Relaxed surfaces of PrTc4Si2 (Cmmm)

Miller indices refer to the conventional cell with roughly a = 4.2 Å, b = 13.8 Å, c = 4.1 Å. A slab's termination, or an adsorbate's site, needn't be the most stable one. Unless it was free, the lattice is the bulk crystal's, which may come from another functional.

A (010) slab (4 Pr, 8 Si and 16 Tc atoms), relaxed in r2SCAN:
28
Lattice="5.8558 0 0 0.0093 5.8558 0 0 0 29.3887" pbc="T T F"
Pr 0 0 8.114
Si 2.928 0 9.117
Si 0.005 2.928 9.117
Tc 4.38 1.478 10.411
Tc 1.485 4.377 10.411
Tc 1.487 1.485 10.505
Tc 4.378 4.371 10.505
Tc 0 0 11.915
Tc 2.928 0 12.011
Tc 0.005 2.928 12.011
Tc 2.933 2.928 11.996
Si 4.402 1.456 13.432
Si 1.463 4.399 13.432
Pr 1.466 1.464 14.694
Pr 4.399 4.392 14.694
Si 4.402 1.456 15.957
Si 1.463 4.399 15.957
Tc 2.928 0 17.377
Tc 0.005 2.928 17.377
Tc 2.933 2.928 17.393
Tc 0 0 17.474
Tc 1.487 1.485 18.884
Tc 4.378 4.371 18.884
Tc 4.38 1.478 18.978
Tc 1.485 4.377 18.978
Si 2.928 0 20.271
Si 0.005 2.928 20.271
Pr 0 0 21.275

A (010) slab (2 Pr, 4 Si and 8 Tc atoms), relaxed in r2SCAN with the first 5 atoms held:
14
Lattice="4.1374 0 0 0 4.144 0 0 0 28.1235" pbc="T T F"
Tc 0 0 11.963
Tc 2.069 2.072 12.007
Si 2.069 0 13.429
Pr 0 2.072 14.694
Si 2.069 0 15.959
Pr 0 0 8.07
Si 2.069 2.072 9.009
Tc 2.069 0 10.453
Tc 0 2.072 10.504
Tc 0 0 17.437
Tc 2.069 2.072 17.374
Tc 0 2.072 18.888
Tc 2.069 0 18.956
Si 2.069 2.072 20.195
